Relaxed point defects in Rb2ZnSnO4 (Pca21)

Each is one defect in a periodic cell, named by the atoms that it adds and removes. Nearby atoms may have rearranged, and its site needn't be the most stable one. Unless it was free, the lattice is the bulk crystal's, which may come from another functional.

O in place of one Sn atom (O65Rb32Sn15Zn16, charge -1, atomic moments summing to 0.8 μB), loosely relaxed in r2SCAN:
128
Lattice="0 -11.634 0 -11.6716 0 0 0 0 -16.8857" pbc="T T T"
O -8.077 -3.975 -16.854
O -8.136 -9.755 -16.686
O -2.463 -2.104 -16.509
O -2.723 -7.909 -16.197
Rb -5.632 -8.793 -15.889
Rb -11.581 -8.717 -15.869
Rb -11.476 -2.97 -15.873
Sn -2.788 -5.997 -15.77
Sn -8.614 -5.566 -15.845
Sn -2.841 -0.306 -15.815
Sn -8.647 -11.394 -15.747
Rb -5.579 -3.004 -15.742
O -1.006 -5.371 -15.266
O -1.126 -11.173 -15.247
O -6.918 -6.357 -15.23
O -6.967 -0.582 -15.147
O -3.979 -5.688 -14.258
O -9.72 -5.196 -14.272
O -9.799 -10.966 -14.228
O -3.951 -0.479 -14.21
Rb -8.641 -8.302 -13.792
Rb -8.696 -2.503 -13.78
Zn -11.611 -11.57 -13.732
Rb -2.727 -9.199 -13.701
Zn -11.528 -5.773 -13.732
Zn -5.848 -5.775 -13.683
Rb -2.667 -3.175 -13.651
Zn -5.796 -0.018 -13.684
O -6.177 -9.76 -13.33
O -0.295 -7.628 -13.302
O -0.131 -1.834 -13.324
O -6.391 -3.96 -13.143
O -0.312 -10.545 -12.104
O -6.037 -6.858 -12.074
O -0.161 -4.727 -12.107
O -6.093 -0.993 -12.015
Sn -5.776 -8.766 -11.676
Sn -11.589 -8.668 -11.676
Sn -11.51 -2.842 -11.658
Rb -2.822 -6.091 -11.571
Sn -5.844 -2.893 -11.582
Rb -8.686 -11.265 -11.467
Rb -8.612 -5.4 -11.446
Rb -2.891 -0.302 -11.44
O -3.925 -9.193 -11.201
O -9.762 -8.165 -11.166
O -3.986 -3.33 -11.102
O -9.717 -2.335 -11.048
O -1.162 -8.153 -10.255
O -1.169 -2.417 -10.292
O -6.95 -9.281 -10.212
O -6.938 -3.306 -10.015
Zn -2.854 -8.936 -9.596
Zn -8.66 -8.542 -9.564
Rb -11.557 -5.834 -9.569
Rb -5.66 -5.783 -9.468
Zn -2.845 -3.129 -9.53
Rb -11.566 -0.067 -9.525
Zn -8.667 -2.501 -9.358
Rb -5.872 -0.036 -9.348
O -2.355 -10.625 -8.766
O -8.062 -6.907 -8.677
O -2.422 -4.888 -8.743
O -9.538 -9.911 -8.556
O -9.457 -4.055 -8.465
O -3.688 -7.7 -8.365
O -8.179 -0.986 -8.285
O -3.306 -1.911 -8.073
Rb -0.234 -8.754 -7.622
Rb -0.306 -3.205 -7.575
Sn -8.889 -5.624 -7.459
Rb -6.09 -8.78 -7.35
Sn -3.095 -6.132 -7.372
Rb -5.982 -2.794 -7.351
Sn -3.05 -0.099 -7.311
Sn -9.236 -11.268 -7.132
O -10.689 -1.031 -7.012
O -10.584 -6.406 -6.854
O -4.834 -11.173 -6.774
O -4.662 -5.221 -6.614
O -1.835 -6.503 -5.914
O -7.777 -5.199 -5.899
O -7.76 -10.959 -5.825
O -10.543 -10.296 -5.705
O -1.942 -0.162 -5.693
Rb -8.923 -2.579 -5.497
Zn -11.665 -0.254 -5.527
Zn -0.049 -5.88 -5.376
Rb -3.038 -3.104 -5.439
Zn -6.015 -11.557 -5.275
Zn -5.996 -5.737 -5.289
Rb -8.91 -8.233 -5.121
O -11.481 -4.01 -4.904
O -5.683 -7.601 -4.837
O -5.475 -1.764 -4.747
Rb -1.17 -9.042 -4.485
O -11.202 -6.707 -3.733
O -11.441 -1.072 -3.734
O -5.796 -4.737 -3.597
O -5.749 -10.609 -3.547
Rb -3.185 -5.999 -3.386
Rb -8.994 -11.231 -3.263
Sn -0.113 -2.941 -3.281
Sn -5.845 -8.689 -3.228
Sn -5.989 -2.829 -3.186
Rb -3.2 -0.274 -3.132
Rb -8.758 -5.408 -3.015
O -1.991 -3.211 -2.764
O -7.834 -2.313 -2.728
O -7.576 -8.125 -2.438
O -4.398 -8.203 -1.97
O -1.282 -9.473 -1.783
O -0.112 -8.594 -1.832
O -10.628 -3.426 -1.768
O -10.603 -9.411 -1.658
O -4.835 -2.468 -1.636
Rb -0.268 -5.848 -1.172
Zn -3.071 -3.184 -1.135
Zn -8.909 -2.645 -1.138
Rb -0.175 -0.278 -1.053
Zn -8.861 -8.453 -1.027
Rb -5.856 -5.862 -1.034
Rb -6.161 -0.079 -1.045
Zn -3.015 -8.999 -0.873
O -3.254 -5.048 -0.539
O -3.603 -10.786 -0.328
O -9.502 -6.845 -0.157
O -9.41 -1.066 -0.103

O in place of one Sn atom (O65Rb32Sn15Zn16, charge -3, atomic moments summing to 0.9 μB), loosely relaxed in r2SCAN:
128
Lattice="0 -11.634 0 -11.6716 0 0 0 0 -16.8857" pbc="T T T"
O -9.294 -1.407 -16.717
O -7.449 -9.677 -16.307
O -2.553 -7.905 -16.278
O -2.785 -2.188 -16.349
Rb -11.66 -2.731 -16.094
Sn -8.661 -11.283 -16.034
Rb -11.443 -8.835 -15.895
Sn -8.538 -5.64 -15.923
Rb -5.732 -2.973 -15.892
Sn -2.768 -0.288 -15.881
Sn -2.742 -6.019 -15.747
Rb -5.274 -8.62 -15.49
O -0.987 -11.317 -15.355
O -6.827 -6.315 -15.223
O -7.029 -0.615 -15.178
O -1.072 -5.21 -15.117
O -9.688 -5.194 -14.391
O -9.708 -10.955 -14.347
O -3.926 -0.032 -14.32
O -3.9 -5.944 -14.17
Rb -8.789 -2.443 -13.997
Rb -8.507 -8.38 -13.94
Zn -11.455 -11.594 -13.828
Zn -5.852 -0.014 -13.812
Rb -2.497 -9.187 -13.728
Zn -5.785 -5.755 -13.679
Zn -11.465 -5.704 -13.739
Rb -2.734 -3.194 -13.684
O -0.132 -1.847 -13.363
O -0.206 -7.559 -13.264
O -6.397 -3.947 -13.252
O -6.241 -9.846 -13.107
O -0.244 -10.511 -12.209
O -6.032 -6.862 -12.079
O -5.88 -1.039 -12.064
O -11.663 -4.758 -12.002
Rb -8.535 -11.253 -11.69
Sn -11.458 -8.663 -11.696
Sn -5.84 -2.955 -11.653
Sn -11.54 -2.823 -11.687
Sn -5.678 -8.736 -11.607
Rb -2.691 -6.154 -11.558
Rb -8.625 -5.476 -11.629
Rb -2.923 -0.244 -11.549
O -3.778 -9.077 -11.228
O -9.587 -8.292 -11.241
O -4.046 -3.606 -11.168
O -9.81 -2.236 -10.964
O -1.288 -2.32 -10.431
O -0.937 -8.245 -10.152
O -6.995 -3.428 -10.14
O -6.767 -9.163 -10.037
Rb -11.505 -11.539 -9.626
Zn -2.711 -8.942 -9.582
Zn -8.557 -8.49 -9.586
Zn -2.911 -3.163 -9.645
Rb -5.708 -5.842 -9.489
Rb -11.475 -5.844 -9.361
Zn -8.685 -2.715 -9.435
Rb -5.811 -0.03 -9.418
O -2.298 -10.655 -8.749
O -8.177 -6.812 -8.676
O -2.315 -4.795 -8.716
O -9.399 -9.855 -8.517
O -3.723 -1.825 -8.487
O -3.615 -7.71 -8.396
O -8.115 -1.137 -8.436
O -9.455 -4.028 -8.199
Rb -0.273 -2.684 -7.769
Sn -3.102 -0.259 -7.451
Sn -3.054 -6.101 -7.435
Sn -8.927 -11.35 -7.346
Sn -8.904 -5.677 -7.256
Rb -6.106 -2.946 -7.345
Rb -0.136 -8.944 -7.236
Rb -6.182 -8.634 -7.218
O -4.727 -5.326 -6.761
O -10.656 -0.41 -6.779
O -4.709 -11.014 -6.738
O -10.507 -6.527 -6.524
O -1.836 -6.531 -5.975
O -1.951 -0.879 -6.025
O -7.722 -10.96 -5.859
O -7.672 -5.167 -5.823
Zn -0.166 -5.571 -5.434
O -0.183 -3.635 -5.382
Rb -3.059 -3.329 -5.408
Rb -9.151 -2.569 -5.446
Zn -5.936 -11.555 -5.304
Zn -5.887 -5.757 -5.236
Zn -0.202 -0.292 -5.179
Rb -2.951 -9.089 -5.139
O -5.487 -1.771 -4.83
O -0.434 -10.123 -4.683
O -5.44 -7.58 -4.708
Rb -10.53 -8.166 -3.834
O -11.27 -1.431 -3.722
O -5.653 -10.577 -3.627
O -5.593 -4.699 -3.625
O -11.641 -5.496 -3.498
Sn -0.117 -3.37 -3.364
Rb -8.922 -11.39 -3.253
Rb -3.092 -0.468 -3.323
Sn -5.985 -8.696 -3.186
Rb -2.889 -6.074 -3.172
Sn -5.975 -2.813 -3.224
Rb -8.703 -5.422 -2.998
O -7.846 -2.408 -2.81
O -2.011 -3.166 -2.729
O -7.798 -8.263 -2.568
O -1.75 -8.725 -2.448
O -10.615 -3.511 -1.75
O -0.589 -8.53 -1.694
O -4.731 -8.309 -1.713
O -4.828 -2.393 -1.693
Rb -0.271 -11.424 -1.541
Zn -8.947 -2.706 -1.179
Rb -5.812 -5.869 -1.073
Zn -3.083 -3.175 -1.141
Rb -5.872 -11.522 -0.956
Zn -3.078 -8.964 -0.955
Rb -0.074 -5.889 -0.873
Zn -8.498 -8.744 -0.771
O -9.665 -10.318 -0.703
O -3.197 -10.861 -0.59
O -3.285 -5.025 -0.453
O -7.996 -4.209 -0.246
O -9.351 -7.09 -0.082

O in place of one Sn atom (O65Rb32Sn15Zn16, charge +1, atomic moments summing to 0.9 μB), loosely relaxed in r2SCAN:
128
Lattice="0 -11.634 0 -11.6716 0 0 0 0 -16.8857" pbc="T T T"
O -8.459 -9.492 -16.496
O -8.236 -3.65 -16.479
O -2.453 -7.956 -16.325
O -2.616 -2.169 -16.347
Rb -11.517 -2.81 -15.887
Sn -2.683 -0.265 -15.897
Sn -8.667 -11.336 -15.816
Rb -11.408 -8.672 -15.785
Sn -2.762 -6.089 -15.751
Sn -8.597 -5.437 -15.762
Rb -5.675 -8.738 -15.7
Rb -5.61 -2.899 -15.699
O -0.905 -11.244 -15.404
O -6.914 -0.395 -15.261
O -6.902 -6.266 -15.202
O -1.026 -5.352 -15.234
O -3.922 -0.003 -14.414
O -9.75 -11.194 -14.2
O -3.934 -6.123 -14.193
O -9.749 -5.303 -14.195
Zn -11.608 -11.621 -13.735
Zn -5.765 -11.573 -13.731
Rb -2.694 -9.113 -13.686
Rb -8.654 -8.266 -13.681
Zn -11.587 -5.769 -13.684
Rb -2.723 -3.325 -13.688
Rb -8.687 -2.465 -13.739
Zn -5.792 -5.799 -13.644
O -0.286 -1.849 -13.253
O -6.268 -9.76 -13.186
O -0.165 -7.658 -13.232
O -6.306 -3.966 -13.144
O -0.447 -10.578 -12.169
O -0.374 -4.758 -12.084
O -5.897 -0.997 -12.096
O -6.066 -6.862 -12.029
Rb -8.521 -11.285 -11.588
Sn -11.602 -8.764 -11.63
Sn -5.753 -8.751 -11.578
Sn -11.628 -2.897 -11.625
Sn -5.771 -2.89 -11.585
Rb -2.84 -6.173 -11.484
Rb -8.578 -5.377 -11.546
Rb -2.897 -0.323 -11.502
O -3.884 -9.154 -11.135
O -3.943 -3.421 -11.109
O -9.765 -2.634 -11.077
O -9.74 -8.613 -11.045
O -1.087 -8.222 -10.142
O -1.135 -2.393 -10.138
O -6.863 -9.214 -10.041
O -6.909 -3.182 -10.019
Rb -11.466 -5.866 -9.599
Rb -11.435 -0.03 -9.617
Zn -2.802 -9.002 -9.528
Zn -8.61 -8.523 -9.457
Rb -5.759 -5.749 -9.467
Zn -2.84 -3.178 -9.524
Zn -8.698 -2.526 -9.425
Rb -5.897 -0.088 -9.312
O -8.366 -6.634 -8.944
O -8.585 -0.66 -8.871
O -2.246 -10.709 -8.725
O -2.359 -4.929 -8.74
O -3.53 -7.88 -8.112
O -3.554 -2.006 -8.13
O -9.162 -3.747 -7.956
O -9.055 -9.443 -7.81
Rb -0.173 -8.777 -7.468
Rb -0.251 -3.232 -7.492
Sn -3.122 -6.117 -7.384
Sn -8.93 -5.608 -7.384
Sn -3.049 -0.26 -7.397
Rb -6.143 -8.679 -7.293
Rb -6.161 -2.856 -7.253
Sn -9.059 -11.316 -7.189
O -10.687 -0.898 -6.949
O -10.704 -6.269 -6.821
O -4.803 -5.304 -6.757
O -4.684 -11.053 -6.701
O -7.672 -0.202 -5.909
O -1.981 -6.335 -5.802
O -7.818 -5.676 -5.774
O -1.933 -0.482 -5.788
O -10.433 -10.598 -5.627
Rb -3.032 -3.315 -5.418
Zn -0.07 -0.344 -5.412
Rb -2.961 -9.082 -5.322
Zn -0.173 -5.899 -5.296
Zn -5.938 -5.829 -5.255
Rb -9.011 -2.681 -5.295
Zn -5.858 -0.057 -5.282
Rb -9.208 -8.244 -5.063
O -5.359 -7.645 -4.744
O -11.474 -4.094 -4.712
O -5.303 -1.853 -4.684
O -11.462 -1.128 -3.656
O -5.714 -10.623 -3.62
O -11.398 -6.843 -3.626
O -5.741 -4.797 -3.607
Rb -8.791 -11.371 -3.251
Sn -5.871 -8.722 -3.205
Rb -3.1 -6.086 -3.17
Sn -5.94 -2.899 -3.155
Rb -3.123 -0.507 -3.219
Sn -0.145 -2.982 -3.12
O -0.045 -8.456 -3.046
Rb -8.851 -5.403 -3.049
O -1.405 -8.569 -2.723
O -7.803 -2.466 -2.695
O -7.702 -8.274 -2.63
O -2.026 -3.258 -2.649
O -10.917 -8.631 -1.896
O -4.656 -8.284 -1.71
O -10.602 -3.446 -1.659
O -4.854 -2.522 -1.567
Rb -0.128 -11.275 -1.324
Rb -0.226 -5.925 -1.064
Zn -8.906 -2.58 -1.081
Zn -8.686 -8.251 -1.018
Rb -5.945 -5.786 -1.003
Zn -3.1 -3.229 -1.022
Rb -5.896 -0.012 -1.001
Zn -3.091 -8.986 -0.882
O -3.11 -10.876 -0.663
O -3.36 -5.084 -0.431
O -9.334 -0.765 -0.438
O -9.266 -6.567 -0.346

Rb in place of one O atom (O63Rb33Sn16Zn16, charge +1), loosely relaxed in r2SCAN:
128
Lattice="0 -11.634 0 -11.6716 0 0 0 0 -16.8857" pbc="T T T"
O -8.12 -3.875 -16.538
O -2.464 -7.92 -16.364
O -2.68 -2.073 -16.318
Rb -11.598 -2.776 -15.968
Rb -11.439 -8.762 -15.852
Sn -2.655 -0.153 -15.926
Sn -8.609 -11.417 -15.85
Rb -5.579 -2.977 -15.772
Rb -5.564 -8.749 -15.723
Sn -2.803 -6.098 -15.718
Sn -8.566 -5.577 -15.692
O -0.866 -11.257 -15.358
O -6.928 -0.57 -15.21
O -6.89 -6.404 -15.089
O -1.11 -5.285 -15.133
O -3.958 -11.396 -14.514
O -9.696 -10.996 -14.275
O -3.895 -6.247 -14.103
O -9.74 -5.296 -14.149
Zn -11.489 -11.611 -13.765
Zn -5.77 -11.573 -13.774
Rb -8.683 -8.346 -13.761
Rb -8.672 -2.561 -13.833
Rb -2.718 -9.001 -13.662
Zn -11.583 -5.757 -13.672
Rb -2.656 -3.331 -13.747
Zn -5.742 -5.895 -13.606
O -0.166 -7.666 -13.269
O -0.112 -1.861 -13.341
O -6.364 -9.805 -13.163
O -6.258 -4.043 -13.206
O -5.827 -1.047 -12.168
O -0.266 -10.633 -12.13
O -0.339 -4.739 -12.048
O -6.013 -6.913 -11.942
Sn -11.564 -8.767 -11.677
Sn -11.578 -2.863 -11.678
Sn -5.688 -2.944 -11.692
Rb -2.822 -0.318 -11.742
Rb -8.555 -11.342 -11.61
Sn -5.827 -8.824 -11.553
Rb -8.519 -5.472 -11.569
Rb -2.841 -6.133 -11.431
O -3.855 -3.399 -11.173
O -4.003 -9.389 -11.073
O -9.728 -2.645 -11.057
O -9.75 -8.409 -11.018
O -1.147 -2.22 -10.299
O -1.117 -8.29 -10.211
O -6.799 -3.31 -10.129
O -6.969 -9.323 -10.028
Rb -11.379 -5.995 -9.687
Zn -2.847 -8.993 -9.567
Zn -2.776 -3.099 -9.586
Rb -11.586 -11.5 -9.473
Zn -8.524 -2.634 -9.55
Rb -5.592 -0.092 -9.528
Zn -8.684 -8.605 -9.397
Rb -5.768 -5.791 -9.435
O -8.191 -0.823 -8.874
O -2.246 -4.809 -8.756
O -8.284 -6.801 -8.703
O -2.305 -10.533 -8.478
O -3.594 -7.65 -8.368
O -3.48 -1.947 -8.172
O -8.897 -3.696 -7.963
Rb -11.632 -3.197 -7.975
O -9.424 -9.683 -7.889
Rb -5.953 -8.738 -7.457
Sn -8.951 -11.528 -7.353
Rb -0.333 -8.518 -7.45
Sn -3.09 -6 -7.445
Rb -6.079 -2.817 -7.362
Sn -8.86 -5.537 -7.324
Sn -3.065 -0.25 -7.294
O -10.708 -6.041 -6.873
O -4.787 -5.265 -6.752
O -10.645 -0.778 -6.796
O -4.793 -11.169 -6.667
O -1.941 -6.379 -5.907
O -7.933 -11.342 -5.667
O -7.802 -5.536 -5.68
O -1.875 -0.478 -5.737
Zn -0.242 -5.507 -5.455
Zn -0.282 -1.535 -5.465
Rb -8.549 -8.261 -5.383
Rb -3.181 -3.293 -5.356
Rb -3.101 -9.012 -5.286
Zn -6.002 -11.631 -5.199
Zn -5.903 -5.808 -5.227
O -0.251 -3.509 -5.209
Rb -8.885 -2.661 -5.186
O -5.521 -7.699 -4.799
Rb -10.868 -10.668 -4.682
O -5.609 -1.86 -4.729
O -5.689 -10.613 -3.552
O -5.683 -4.796 -3.569
O -11.343 -1.423 -3.597
Sn -0.085 -7.858 -3.499
O -0.064 -5.645 -3.482
Rb -3.123 -0.502 -3.172
Sn -5.892 -8.697 -3.133
Rb -3.146 -5.958 -3.066
Sn -0.157 -3.376 -3.134
Sn -5.966 -2.911 -3.101
Rb -8.774 -5.529 -2.912
O -1.855 -8.434 -2.752
Rb -8.377 -11.465 -2.677
O -7.745 -8.234 -2.704
O -2.044 -3.254 -2.607
O -7.828 -2.578 -2.597
O -10.687 -8.714 -1.979
O -4.755 -8.302 -1.596
O -10.587 -3.635 -1.633
O -4.811 -2.398 -1.617
Rb -0.095 -11.372 -1.308
Zn -2.888 -8.845 -1.161
Zn -8.924 -8.455 -1.16
Zn -3.095 -3.174 -0.99
Zn -8.952 -2.754 -1.011
Rb -6.01 -5.87 -0.95
Rb -5.62 -11.495 -0.81
O -2.926 -10.773 -0.709
Rb -0.116 -5.961 -0.736
O -3.505 -4.958 -0.259
O -9.468 -1.031 -0.211
O -9.275 -6.845 -0.106
O -8.121 -9.842 -0.031

Rb in place of one O atom (O63Rb33Sn16Zn16, charge +3), relaxed in r2SCAN:
128
Lattice="0 -11.634 0 -11.6716 0 0 0 0 -16.8857" pbc="T T T"
O -7.947 -3.937 -16.77
Sn -9.607 -4.993 -16.692
O -8.261 -9.466 -16.506
O -2.582 -1.996 -16.462
O -2.601 -7.808 -16.413
Rb -5.48 -9.036 -15.858
Rb -11.521 -8.659 -15.894
Sn -8.589 -11.274 -15.795
Rb -5.522 -2.708 -15.827
Rb -0.008 -2.579 -15.8
Sn -2.798 -0.157 -15.81
Sn -2.806 -5.986 -15.707
O -0.987 -5.292 -15.39
O -1.017 -11.151 -15.272
O -6.843 -0.34 -15.221
Rb -6.975 -5.931 -14.811
O -9.83 -5.125 -14.744
O -9.722 -11.157 -14.21
O -3.883 -0.205 -14.183
O -3.805 -6.086 -14.012
Rb -8.675 -2.483 -13.857
Zn -11.527 -5.709 -13.827
Zn -11.582 -11.538 -13.689
Zn -5.737 -11.524 -13.654
Rb -2.657 -9.046 -13.691
Rb -8.811 -8.482 -13.736
Rb -2.717 -3.068 -13.716
O -0.137 -7.577 -13.25
O -6.201 -9.659 -13.221
O -6.198 -3.867 -13.22
O -0.267 -1.779 -13.243
Zn -4.966 -5.31 -12.712
O -0.258 -10.511 -12.079
O -6.078 -6.75 -12.08
O -11.632 -4.753 -12.135
O -5.894 -0.936 -11.989
Sn -11.514 -2.848 -11.659
Sn -11.52 -8.656 -11.609
Sn -5.719 -8.645 -11.603
Sn -5.824 -2.83 -11.56
Rb -8.547 -11.271 -11.481
Rb -2.383 -6.198 -11.426
Rb -8.625 -5.467 -11.411
Rb -2.766 -0.201 -11.439
O -4.101 -3.833 -11.267
O -3.851 -8.994 -11.107
O -9.661 -8.299 -11.113
O -9.696 -2.354 -11.127
O -1.166 -2.464 -10.265
O -6.866 -9.146 -10.106
O -1.006 -8.216 -10.091
O -6.955 -3.414 -10.097
Zn -2.849 -3.267 -9.664
Zn -2.751 -8.956 -9.481
Zn -8.617 -8.495 -9.479
Zn -8.668 -2.621 -9.49
Rb -11.457 -0.043 -9.497
Rb -5.679 -11.52 -9.403
Rb -11.427 -5.793 -9.448
Rb -5.622 -5.835 -9.374
O -8.145 -6.744 -8.751
O -2.311 -4.91 -8.768
O -2.251 -10.685 -8.686
O -8.145 -0.913 -8.732
O -3.64 -1.901 -8.537
O -9.421 -3.853 -8.21
O -9.372 -9.682 -8.136
O -3.438 -7.819 -8.055
Sn -3.027 -0.367 -7.452
Rb -0.25 -8.807 -7.358
Sn -8.886 -5.552 -7.396
Rb -0.286 -3.062 -7.355
Rb -6.052 -2.849 -7.402
Sn -8.901 -11.41 -7.335
Rb -6.06 -8.711 -7.349
Sn -3.009 -6.052 -7.334
O -4.649 -11.143 -6.757
O -10.565 -6.363 -6.787
O -4.668 -5.213 -6.703
O -10.537 -0.667 -6.703
O -7.705 -5.237 -5.877
O -1.872 -0.865 -5.932
O -7.701 -11.102 -5.819
O -1.871 -6.199 -5.747
Rb -3.095 -9.126 -5.403
Rb -8.995 -8.429 -5.415
Rb -8.901 -2.609 -5.374
Zn -5.876 -11.599 -5.311
Zn -0.01 -5.95 -5.256
Zn -5.919 -5.74 -5.311
Zn -0.109 -0.332 -5.243
Rb -3.026 -3.334 -5.138
O -5.458 -1.819 -4.851
O -11.52 -10.097 -4.776
O -5.52 -7.588 -4.788
O -11.133 -4.192 -4.543
O -11.222 -7.115 -3.77
O -5.506 -10.559 -3.687
O -5.705 -4.734 -3.626
O -11.433 -1.327 -3.488
Sn -0.108 -8.906 -3.25
Rb -3.301 -6.214 -3.272
Rb -8.825 -5.639 -3.32
Rb -8.954 -11.334 -3.242
Sn -5.956 -8.711 -3.238
Sn -5.925 -2.829 -3.247
Rb -3.053 -0.289 -3.176
Sn -11.645 -3.197 -2.954
O -7.842 -8.418 -2.767
O -1.989 -8.909 -2.671
O -7.761 -2.309 -2.74
O -1.774 -3.68 -2.368
O -4.708 -2.364 -1.78
O -10.661 -9.383 -1.707
O -4.88 -8.214 -1.665
Rb -0.656 -6.231 -1.348
O -10.432 -3.743 -1.308
Rb -6.029 -11.599 -1.17
Zn -8.965 -8.557 -1.201
Rb -6.117 -5.799 -1.181
Zn -3.122 -8.899 -1.093
Zn -8.629 -2.503 -1.065
Rb -0.204 -0.043 -1.069
Zn -3.114 -3.211 -1.017
O -9.514 -6.741 -0.593
O -3.478 -10.698 -0.397
O -9.298 -0.903 -0.246
O -3.756 -4.848 -0.1

Rb in place of one O atom (O63Rb33Sn16Zn16, charge +2, atomic moments summing to 0.8 μB), relaxed in r2SCAN:
128
Lattice="0 -11.634 0 -11.6716 0 0 0 0 -16.8857" pbc="T T T"
O -8.142 -9.73 -16.61
O -8.163 -3.913 -16.579
O -2.572 -2 -16.497
Sn -9.517 -5.368 -16.395
O -2.635 -7.842 -16.343
Rb -11.643 -2.698 -15.999
Rb -5.529 -9.056 -15.921
Rb -11.582 -8.648 -15.858
Sn -8.624 -11.432 -15.788
Rb -5.56 -2.778 -15.836
Sn -2.817 -0.169 -15.849
Sn -2.743 -6.006 -15.656
O -1.055 -11.142 -15.28
O -0.927 -5.355 -15.263
O -6.915 -0.511 -15.117
Rb -6.74 -6.047 -14.799
O -9.578 -5.647 -14.404
O -9.765 -11.15 -14.227
O -3.908 -0.245 -14.224
O -3.827 -6.001 -14.016
Rb -8.789 -8.495 -13.855
Rb -8.733 -2.655 -13.898
Rb -2.692 -3.062 -13.753
Zn -11.603 -11.611 -13.732
Zn -5.752 -11.552 -13.661
Rb -2.719 -9.11 -13.7
Zn -11.439 -5.823 -13.723
O -0.191 -1.884 -13.358
O -6.169 -9.662 -13.237
O -0.271 -7.658 -13.2
O -6.206 -3.864 -13.189
Zn -4.929 -5.265 -12.633
O -0.285 -10.615 -12.085
O -11.619 -4.783 -12.083
O -6.003 -6.749 -12.044
O -5.839 -0.91 -11.952
Sn -11.525 -2.862 -11.691
Rb -8.551 -11.286 -11.553
Sn -11.535 -8.758 -11.614
Sn -5.704 -8.657 -11.606
Rb -8.616 -5.497 -11.51
Sn -5.842 -2.809 -11.549
Rb -2.368 -6.25 -11.43
Rb -2.814 -0.219 -11.444
O -9.656 -8.414 -11.174
O -4.119 -3.829 -11.248
O -3.842 -9.04 -11.117
O -9.731 -2.338 -11.106
O -1.22 -2.44 -10.348
O -6.858 -9.119 -10.104
O -0.98 -8.277 -10.076
O -6.97 -3.38 -10.08
Zn -2.857 -3.282 -9.663
Zn -2.749 -8.977 -9.492
Zn -8.622 -8.468 -9.519
Rb -11.416 -5.827 -9.454
Zn -8.689 -2.608 -9.482
Rb -11.449 -0.055 -9.502
Rb -5.722 -11.512 -9.389
Rb -5.687 -5.831 -9.361
O -8.257 -6.668 -8.832
O -2.302 -4.919 -8.765
O -2.266 -10.713 -8.727
O -8.2 -0.874 -8.733
O -3.624 -1.937 -8.479
O -9.306 -9.594 -8.09
O -3.48 -7.829 -8.103
O -9.406 -3.781 -8.125
Sn -3.06 -0.34 -7.456
Sn -3.03 -6.078 -7.353
Sn -8.928 -5.533 -7.388
Rb -0.304 -2.94 -7.428
Rb -6.084 -2.838 -7.38
Sn -8.901 -11.351 -7.321
Rb -0.245 -8.803 -7.349
Rb -6.084 -8.7 -7.339
O -4.7 -11.129 -6.79
O -10.602 -6.351 -6.786
O -4.694 -5.231 -6.737
O -10.583 -0.53 -6.71
O -7.743 -5.304 -5.856
O -1.903 -0.727 -5.916
O -7.709 -11.115 -5.783
O -1.895 -6.303 -5.779
Rb -3.07 -9.153 -5.363
Rb -8.995 -8.365 -5.39
Rb -8.945 -2.564 -5.37
Zn -5.868 -11.572 -5.286
Zn -0.06 -5.851 -5.283
Zn -5.928 -5.752 -5.318
Rb -3.041 -3.303 -5.259
Zn -0.141 -0.144 -5.247
O -5.498 -7.591 -4.797
O -11.371 -3.983 -4.815
O -5.466 -1.8 -4.837
O -11.48 -9.912 -4.722
O -5.405 -10.541 -3.686
O -11.274 -6.898 -3.695
O -5.708 -4.721 -3.664
O -11.532 -1.118 -3.551
Rb -3.289 -6.186 -3.3
Rb -8.991 -11.319 -3.192
Sn -5.933 -8.708 -3.24
Sn -0.079 -8.723 -3.189
Rb -8.832 -5.565 -3.209
Sn -5.954 -2.826 -3.249
Sn -0.06 -3.025 -3.147
Rb -3.027 -0.345 -3.128
O -7.843 -8.558 -2.83
O -7.782 -2.351 -2.699
O -1.959 -8.85 -2.625
O -1.888 -3.488 -2.56
O -4.87 -8.154 -1.675
O -10.517 -3.6 -1.687
O -4.784 -2.411 -1.728
O -10.631 -9.121 -1.618
Rb -0.7 -5.882 -1.335
Rb -6.095 -11.63 -1.182
Rb -6.024 -5.673 -1.151
Rb -0.162 -11.541 -1.08
Zn -3.126 -8.867 -1.082
Zn -8.807 -8.559 -1.135
Zn -3.109 -3.179 -1.073
Zn -8.825 -2.675 -1.095
O -3.505 -10.688 -0.418
O -8.461 -6.874 -0.214
O -3.55 -4.88 -0.155
O -9.386 -1.003 -0.248
